Relaxed structures: amorphous P15Ge11Te39Se35

A learned potential made each cell by melting and quenching, and DFT then relaxed it at 0 K.

A cell of the glass, with its volume free (Ge11P14Se34Te38), relaxed in r2SCAN+rVV10:
97
Lattice="14.6993 0 0 0 14.6993 0 0 0 14.6993" pbc="T T T"
P 3.022 3.671 0.344
Te 0.991 10.803 0.419
Se 12.129 2.057 0.594
Te 11.136 12.512 1.095
Se 6.398 3.316 1.634
Te 1.315 4.883 1.733
Te 3.311 11.211 1.888
Te 4.307 6.891 2.05
Se 8.872 0.331 2.24
Te 6.473 8.654 2.296
Te 8.458 6.799 2.426
Se 4.002 0.438 2.532
Ge 10.837 1.682 2.547
Te 1.491 0.691 2.723
Ge 7.793 2.24 3.214
Ge 5.487 4.835 3.247
Se 13.285 9.475 3.316
Se 12.674 0.607 3.622
P 2.226 9.701 3.573
Se 9.782 3.483 3.712
Te 13.004 4.871 3.684
Se 6.102 12.299 3.901
Se 3.666 3.901 4.444
Te 9.33 10.329 4.367
Te 0.261 11.07 4.421
Ge 4.416 1.636 4.54
Te 7.398 5.742 4.743
Se 11.489 6.44 4.989
Te 1.388 14.039 5.099
Se 6.69 1.525 5.205
Se 3.876 9.573 5.161
Ge 13.138 8.152 5.288
P 7.827 12.122 5.412
P 4.606 11.778 5.596
P 12.185 0.348 5.788
Te 14.149 3.621 5.895
Te 0.728 7.125 5.885
Se 10.007 14.368 5.877
Se 3.087 0.84 6.355
Ge 10.221 9.719 6.722
Te 11.857 2.588 6.901
Se 6.352 11.246 6.987
Se 12.555 9.513 7.149
P 11.24 12.829 7.08
Se 9.21 7.663 7.358
Se 2.57 4.717 7.546
Te 2.021 9.132 7.693
Se 5.422 7.055 7.85
Te 7.83 4.267 8.125
Se 9.6 11.556 8.127
P 4.459 3.707 8.387
Te 14.01 0.207 8.636
Te 14.028 6.246 8.752
Te 0.797 12.601 8.945
Te 7.756 14.488 8.917
Te 3.937 10.784 9.129
Se 11.691 13.934 9.057
P 5.795 5.315 9.242
P 1.142 4.509 9.314
P 8.802 7.669 9.598
Ge 5.48 8.746 9.582
Se 4.343 14.429 9.612
Te 8.173 2.321 10.031
Te 0.377 8.629 9.984
Se 7.677 9.595 10.024
Se 4.042 2.678 10.377
P 6.128 13.319 10.479
Te 11.183 3.838 10.588
Te 10.919 8.46 10.762
Se 2.141 5.888 10.885
Te 13.998 11.412 11.174
Te 2.265 14.243 11.309
Te 13.402 5.3 11.402
Se 4.658 7.789 11.623
Te 12.582 1.01 11.77
P 3.29 4.247 11.917
Se 6.993 14.474 12.25
Se 10.107 12.319 12.294
Se 8.072 6.078 12.556
Te 4.177 11.727 12.57
Ge 9.81 4.45 12.776
Te 14.2 13.635 12.9
Ge 9.964 7.488 13.009
P 1.953 2.999 13.194
Te 5.748 9.424 13.212
Se 3.219 1.09 13.291
Se 13.017 9.656 13.282
Se 8.83 2.458 13.556
Ge 10.753 0.981 13.673
Te 4.388 5.518 13.902
Ge 11.071 10.79 13.865
Te 1.875 8.445 13.995
P 9.566 13.616 14.123
Se 11.207 5.767 14.187
Te 5.751 13.207 14.209
Se 9.422 9.181 14.56
Te 14.696 6.564 14.696

A cell of the glass, with its volume free (Ge11P16Se36Te40), relaxed in r2SCAN+rVV10:
103
Lattice="14.8331 0 0 0 14.8331 0 0 0 14.8331" pbc="T T T"
Te 11.758 2.026 0.182
Te 0.6 10.592 0.194
Se 6.439 0.547 0.43
Se 14.424 6.468 0.445
P 1.696 3.885 0.519
Se 0.076 -0.001 0.615
P 6.714 3.97 0.729
Se 7.618 11.277 0.677
P 3.393 2.529 0.902
Se 3.482 13.201 0.916
Te 11.828 11.662 1.347
Te 4.705 9.525 1.945
P 5.06 3.383 2.122
Te 12.028 8.75 2.141
Te 10.376 0.495 2.326
Te 6.87 7.822 2.26
P 4.273 5.399 2.494
P 1.031 4.152 2.6
Te 12.46 4.283 2.72
P 14.423 5.892 2.687
Se 0.025 2.356 3.24
Te 8.386 2.095 3.263
Te 1.309 8.821 3.406
Te 10.359 6.067 3.566
Te 2.668 0.219 3.825
Te 14.18 13.593 3.759
Se 5.931 6.097 3.909
Se 7.985 11.414 3.947
Se 2.691 4.74 4.055
Te 13.533 8.948 4.367
Te 11.732 12.22 4.388
Te 5.164 14.012 4.634
Te 9.598 9.606 5.032
Te 9.265 3.945 5.168
Te 8.34 13.59 5.232
Se 4.927 9.472 5.289
Te 2.388 10.652 5.37
Se 1.949 1.507 5.974
Se 5.633 2.622 6.124
Te 11.085 7.071 6.184
Te 0.314 12.724 6.202
Te 12.297 3.62 6.43
Te 12.196 0.837 6.525
Te 4.723 12.329 6.804
Se 14.765 4.068 7.113
Te 12.453 12.224 7.113
Te 7.716 1.532 7.153
Ge 4.744 8.177 7.249
Ge 3.878 1.519 7.32
Se 3.248 6.33 7.257
Se 0.454 8.367 7.416
Te 8.383 10.049 7.502
Te 9.263 12.64 7.731
Se 6.705 5.117 7.762
Se 6.865 7.45 8.147
P 13.806 7.087 8.581
Se 10.867 0.745 8.678
Ge 4.531 5.014 8.756
Te 11.849 8.729 8.755
Te 4.438 14.329 8.807
Se 4.07 9.766 8.966
Ge 1.699 9.55 9.078
Se 3.351 2.985 9.157
Ge 14.307 3.606 9.38
Se 0.709 11.663 9.536
Se 14.684 1.233 9.578
Te 7.136 1.659 9.833
Se 12.115 4.422 9.851
P 8.926 3.408 10.107
Te 9.906 7.168 10.154
Te 12.625 0.31 10.64
Se 1.084 4.96 10.613
P 14.797 6.873 10.603
Te 10.927 11.311 10.712
Se 4.619 6.142 10.868
Se 1.548 8.324 11.153
P 8.084 5.088 11.359
Ge 9.477 9.275 11.65
Se 7.113 9.541 11.605
P 1.104 11.314 11.781
P 5.962 4.605 11.874
Se 9.879 2.472 12.005
Ge 12.51 4.757 12.22
Se 13.332 7.091 12.238
Se 1.472 13.498 12.249
Se 5.601 12.719 12.354
Se 3.66 0.972 12.605
Te 9.774 13.018 12.603
Te 13.69 10.887 12.885
Se 13.774 3.117 13.173
P 8.959 4.188 13.221
Ge 6.363 10.788 13.53
P 4.19 2.869 13.68
Se 10.737 5.521 13.685
Se 10.261 9.022 13.888
P 6.341 2.466 13.984
Te 6.122 5.952 14.039
Ge 4.768 14.206 14.005
Se 4.516 9.426 14.236
Te 12.643 14.362 14.168
Ge 9.824 11.264 14.568
Ge 1.383 13.041 14.605
Te 2.095 6.336 14.827

A cell of the glass, with its volume free (Ge11P14Se34Te38), relaxed in r2SCAN+rVV10:
97
Lattice="14.6029 0 0 0 14.6029 0 0 0 14.6029" pbc="T T T"
Se 6.7 13.846 0.126
Se 14.302 8.984 0.212
Se 13.925 0.035 0.347
Ge 5.358 1.19 0.285
Te 9.011 1.35 0.319
Te 9.22 6.641 0.491
P 2.206 7.106 0.851
Se 8.325 10.077 1.077
Te 6.636 3.246 1.303
Se 5.402 7.963 1.323
Se 13.743 5.615 1.449
Te 11.015 2.943 1.507
Se 12.019 11.635 1.458
Te 3.23 0.618 1.723
P 0.908 4.222 1.673
P 3.115 10.379 1.654
P 0.29 7.563 1.945
Te 8.421 14.048 2.236
P 3.352 8.273 2.312
Ge 10.404 10.078 2.326
Se 11.505 7.973 2.382
Se 1.065 11.026 2.386
Te 4.325 4.383 2.487
Ge 6.699 9.421 2.693
Te 14.34 2.3 2.881
Se 10.921 0.283 3.461
Te 5.164 11.334 3.598
Te 1.833 12.914 4.038
Te 13.514 13.81 4.056
Te 10.351 4.624 4.422
Se 10.229 11.202 4.411
Se 7.703 8.199 4.468
Te 1.688 2.345 4.832
Te 5.573 5.069 4.798
Te 8.239 2.791 4.948
Te 1.647 5.886 5.019
Te 12.025 7.419 5.005
Ge 8.364 10.208 5.538
Ge 10.096 1.059 5.557
Te 13.943 9.624 5.566
Se 6.527 11.672 5.806
Te 14.323 4.119 6.189
Te 6.012 1.05 6.357
Te 1.955 8.217 6.38
Se 9.197 13.615 6.399
Te 1.443 11.759 6.533
Te 3.777 13.868 6.703
Te 4.551 3.388 6.769
Te 13.475 13.94 6.81
Te 12.116 1.765 7.063
Te 9.827 5.329 7.116
Se 9.254 9.769 7.712
Te 12.455 6.072 7.768
Se 3.671 6.475 7.835
Te 13.212 10.162 8.206
Se 5.36 9.717 8.481
P 8.836 14.182 8.566
Te 0.736 3.07 8.662
Ge 7.507 10.584 9.114
Se 6.989 12.945 9.06
Se 7.283 2.981 9.245
Ge 5.134 7.529 9.307
Te 0.113 8.019 9.269
Te 2.824 14.456 9.254
Se 7.379 6.599 9.415
Se 10.582 13.03 9.451
Te 9.799 3.29 9.581
Te 2.662 11.912 10.235
Te 1.264 5.134 10.373
Se 10.898 7.536 10.446
P 6.726 4.767 10.486
P 4.516 4.703 10.827
Se 13.316 0.485 11.002
P 10.392 9.725 11.099
P 13.04 7.899 11.216
Se 8.119 9.864 11.306
Ge 11.038 14.45 11.308
Se 4.333 6.888 11.52
Se 9.671 1.714 11.738
Te 4.974 12.104 11.794
Te 13.682 5.587 12.016
Se 13.906 11.479 12.412
Se 1.972 14.489 12.546
Se 4.919 1.82 12.584
P 7.279 4.445 12.663
Ge 14.309 13.814 12.729
P 5.061 4.075 12.968
Se 7.325 6.604 13.222
Se 4.72 10.006 13.215
Se 10.76 9.398 13.327
Se 10.591 13.411 13.391
P 1.661 8.486 13.725
Ge 11.871 11.459 13.676
Te 10.739 4.704 13.955
Se 1.173 3.429 14.1
P 2.66 10.41 14.112
Ge 1.425 1.104 14.536

A cell of the glass, with its volume free (Ge11P16Se36Te40), relaxed in r2SCAN+rVV10:
103
Lattice="14.8433 0 0 0 14.8433 0 0 0 14.8433" pbc="T T T"
Se 0.925 7.629 0.522
Se 1.6 0.315 0.756
Ge 4.215 11.741 1.006
Se 4.791 2.004 1.069
Te 8.704 4.663 1.194
Se 6.019 10.187 1.35
Se 2.322 10.444 1.401
P 14.748 5.908 1.632
Te 13.662 10.251 1.552
P 1.412 4.235 1.681
Te 8.469 14.19 1.654
Te 4.305 8.291 1.778
Te 12.818 12.917 1.779
Te 11.053 1.117 1.938
Ge 3.461 0.377 2.235
Se 3.387 5.244 2.256
Te 12.948 3.281 2.517
Se 4.829 13.318 2.631
Te 10.694 5.868 2.654
Te 9.337 8.451 3.047
Te 6.47 6.826 3.052
Te 8.919 2.118 3.481
Te 0.714 12.219 3.9
Te 9.208 12.762 3.852
Te 0.329 6.78 3.954
Se 2.894 1.109 4.406
Te 11.551 9.356 4.469
Te 2.486 10.16 4.542
Te 14.263 2.198 4.679
Te 2.54 5.155 4.659
Te 5.391 0.903 5.123
Te 7.308 10.365 5.104
Te 5.774 3.663 5.169
Te 10.052 3.913 5.309
Te 5.657 8.092 5.371
Te 8.583 14.695 5.867
Te 11.842 7.093 6.071
Ge 14.266 12.286 6.223
Te 5.374 11.999 6.274
Te 11.76 12.809 6.602
Se 13.533 3.592 6.699
Se 14.526 10.105 7.126
P 1.982 10.214 7.056
Se 2.524 7.999 7.205
Se 0.647 14.105 7.179
P 12.356 0.39 7.26
P 0.649 4.6 7.296
Te 9.46 6.738 7.337
Te 8.947 2.578 7.599
Te 5.311 4.042 7.892
Te 7.294 13.16 7.97
Te 3.442 2.011 8.063
Se 14.728 6.446 8.401
P 14.033 0.145 8.678
Se 8.66 9.914 8.695
Te 11.008 1.491 9.058
Te 1.457 3.351 9.338
P 12.728 5.693 9.277
Se 5.318 9.15 9.33
P 11.783 8.969 9.364
P 9.748 8.085 9.473
Ge 3.099 8.27 9.539
Se 9.795 13.193 9.752
Se 13.34 13.315 10.077
Se 7.113 6.05 10.328
Se 1.448 9.85 10.284
Se 6.733 1.329 10.379
Se 2.335 13.462 10.4
P 12.806 7.455 10.648
Se 13.361 4.1 10.767
Se 6.295 12.506 10.797
Ge 9.072 11.022 10.873
Te 3.045 6.129 11.03
P 2.97 11.394 10.984
Se 11.434 10.281 11.218
Ge 6.231 8.091 11.263
Ge 0.282 13.719 11.625
P 7.259 14.283 11.558
P 9.472 14.184 11.738
Se 9.62 3.497 11.753
Se 3.438 1.626 12.223
P 11.245 7.031 12.19
Ge 11.631 4.689 12.331
Ge 7.987 5.124 12.328
Se 0.159 1.122 12.442
Se 7.857 9.336 12.399
Ge 5.774 1.953 12.49
Te 4.311 7.661 12.947
Te 14.67 7.578 12.951
Se 9.303 12.343 13.027
P 2.418 11.17 13.086
Se 0.304 11.994 13.269
Se 6.174 4.052 13.501
Se 6.683 0.071 13.669
Se 3.97 12.72 13.711
Te 12.731 1.178 13.869
P 12.45 7.314 14.061
Te 8.524 6.869 14.198
Se 12.656 3.936 14.271
Se 1.736 4.089 14.283
Se 12.093 13.386 14.255
Ge 2.862 2.004 14.491
Te 11.58 9.621 14.695

A cell of the glass, with its volume free (Ge11P14Se34Te38), relaxed in r2SCAN+rVV10:
97
Lattice="14.7196 0 0 0 14.7196 0 0 0 14.7196" pbc="T T T"
P 13.573 8.351 0.112
Te 2.357 14.577 0.074
Se 3.871 11.531 0.502
Te 7.129 6.13 0.56
P 0.548 6.974 0.557
Te 14.017 11.886 0.647
P 9.298 1.431 0.675
Te 5.333 2.973 0.682
Se 7.106 9.993 0.651
P 12.847 0.606 0.854
Te 8.854 8.144 1.183
Te 2.8 3.727 1.508
Se 2.145 8.196 1.511
Se 7.202 13.728 1.531
Se 10.351 11.364 1.805
Se 0.019 5.357 2.024
Se 10.726 5.411 2.225
Se 12.937 8.699 2.237
Ge 7.99 11.562 2.174
Te 0.849 13.715 2.252
Ge 12.759 6.411 2.922
Te 2.886 11.453 2.906
Te 11.634 0.497 3.082
Te 6.84 4.929 3.059
Te 4.968 9.389 3.641
Ge 10.967 12.737 3.629
Te 6.568 1.83 3.683
Te 4.397 5.847 4.258
Te 5.13 14.195 4.26
Ge 10.371 5.438 4.609
Te 7.372 11.102 4.642
Te 2.58 0.466 4.718
Te 13.235 12.602 4.927
Te 3.999 3.029 5
Se 8.823 7.156 5.124
Se 9.2 13.096 5.104
Se 9.863 3.194 5.247
Se 12.624 6.061 5.236
Se 0.025 2.592 5.275
Te 1.71 6.25 5.824
Te 13.992 10.056 5.833
P 1.656 3.822 5.892
Te 1.769 11.364 5.956
Te 3.75 9.42 6.175
Te 7.581 3.514 6.337
Ge 8.862 7.016 7.506
Te 4.716 12.811 7.681
Te 10.838 11.285 8.029
P 2.189 3.367 8.062
Te 5.335 6.615 8.108
Se 7.079 8.478 8.155
Te 8.217 13.868 8.196
P 1.772 1.189 8.285
Se 12.168 4.084 8.344
Se 8.667 4.821 8.338
P 4.899 0.463 8.419
Se 10.918 7.88 8.358
Se 4.28 3.729 8.478
Te 10.438 0.758 8.6
Se 2.216 10.066 9.244
Se 14.446 1.159 9.251
Te 13.273 10.809 9.335
Se 1.139 4.731 9.494
Ge 11.561 6.018 9.665
Ge 13.896 3.429 9.783
P 6.531 0.068 9.869
P 3.309 0.93 9.919
Ge 3.644 11.935 9.894
Se 7.278 2.181 10.228
Te 9.098 11.267 10.198
Se 13.606 7.14 10.42
Te 5.718 5.537 10.739
Se 2.551 13.784 10.945
P 2.419 8.697 11.012
Te 11.153 0.76 11.254
P 4.607 8.917 11.303
Te 10.025 5.131 11.638
Te 7.904 6.933 11.625
Se 4.979 11.146 11.699
Te 10.273 9.431 11.898
Te 12.456 11.113 11.942
Se 13.162 3.652 12.078
Ge 13.705 5.93 12.41
Te 13.614 14.456 12.364
Ge 6.921 1.66 12.517
Se 1.374 9.971 12.631
Se 7.65 14.112 12.754
Se 4.676 2.328 12.934
Se 1.221 6.097 13.347
Se 4.656 8.095 13.405
Se 8.253 2.947 14.049
Se 12.122 6.766 14.004
Ge 2.972 9.524 14.33
Se 11.334 1.918 14.442
Te 1.251 2.319 14.397
P 12.392 13.5 14.36
P 8.815 14.09 14.682

A cell of the glass, with its volume free (Ge11P16Se36Te40), relaxed in r2SCAN+rVV10:
103
Lattice="14.8385 0 0 0 14.8385 0 0 0 14.8385" pbc="T T T"
Ge 5.926 5.429 0.108
Se 5.114 9.945 0.073
Te 8.94 10.321 0.073
Ge 2.8 10.578 0.18
Te 2.767 13.155 0.563
Se 4.423 4.06 1.285
Te 14.663 5.753 1.304
Se 7.102 6.986 1.489
Te 6.491 2.389 1.612
Se 12.731 10.313 1.6
Te 12.405 4.129 1.691
Se 6.708 13.41 1.741
Te 9.616 1.55 1.985
Te 0.94 1.555 2.01
Ge 5.516 8.661 2.032
Se 1.712 9.54 2.05
Ge 7.978 11.473 2.264
Te 13.879 12.487 2.43
Te 3.258 7.615 2.793
Ge 8.347 14.417 3.183
Te 13.671 7.421 3.312
Te 2.823 12.392 3.282
Se 2.102 3.503 3.566
Te 8.507 3.647 3.585
Se 6.802 9.922 3.64
Se 9.648 12.458 3.643
Se 0.092 0.211 3.924
Te 3.683 0.036 4.182
Te 9.953 7.243 4.333
Te 5.48 5.1 4.446
Te 12.473 0.997 4.622
Se 7.408 0.668 5.07
Se 10.384 4.884 5.156
Te 12.223 10.027 5.253
Se 5.781 7.238 5.716
Te 14.694 6.75 5.8
Te 1.807 10.146 5.75
Te 14.213 11.789 5.817
Te 5.646 13.803 5.774
Te 1.421 3.002 5.897
Te 13.752 4.165 5.921
Ge 8.131 7.519 6.185
P 12.581 14.171 6.501
Te 5.149 3.192 6.585
P 10.419 14.556 6.873
P 3.114 11.781 7.111
Se 1.177 14.386 7.163
Se 7.79 9.57 7.409
Te 10.855 2.107 7.666
P 13.956 0.511 7.867
Te 11.617 9.174 7.851
Se 8.895 6.142 7.987
Se 3.126 6.286 8.248
Se 6.974 1.05 8.486
Se 9.867 12.995 8.463
Te 5.31 4.989 8.613
Se 3.947 10.242 8.607
P 1.654 12.634 8.578
Se 6.612 12.428 8.947
Ge 8.137 8.049 9.205
Se 0.023 6.077 9.341
Te 12.661 11.234 9.25
Te 8.777 2.641 9.456
Te 1.799 2.474 9.71
P 3.33 13.627 9.721
Te 0.212 9.861 9.838
Se 13.549 14.624 9.926
P 4.681 11.841 10.041
P 7.247 14.313 10.046
Se 5.975 7.875 10.245
P 2.141 5.813 10.283
P 13.777 7.766 10.413
Te 11.566 4.653 10.501
P 9.424 13.995 10.619
Se 9.76 8.68 10.845
Te 14.255 2.191 11.026
Se 2.488 7.955 11.107
Se 9.194 11.891 11.429
Se 5.345 1.971 11.63
Ge 10.175 6.498 11.734
Ge 2.947 1.556 11.846
Se 7.989 5.475 11.856
Se 5.04 11.119 11.991
Te 2.305 13.858 11.953
P 6.112 14.749 11.996
P 6.759 7.395 12.349
Te 10.88 2.727 12.436
P 14.273 7.202 12.483
Se 12.189 10.012 12.729
Te 0.601 4.584 12.954
Se 4.837 6.366 13.057
Te 8.272 0.223 13.245
P 1.44 7.97 13.151
Se 1.348 10.277 13.153
Ge 7.546 12.306 13.292
Se 2.201 2.633 13.789
Se 11.059 6.724 13.946
P 12.842 8.162 13.886
Te 7.76 3.728 14.307
Se 11.629 13.552 14.32
Te 12.738 2.362 14.48
Ge 11.443 11.237 14.675
Te 14.288 13.481 14.734
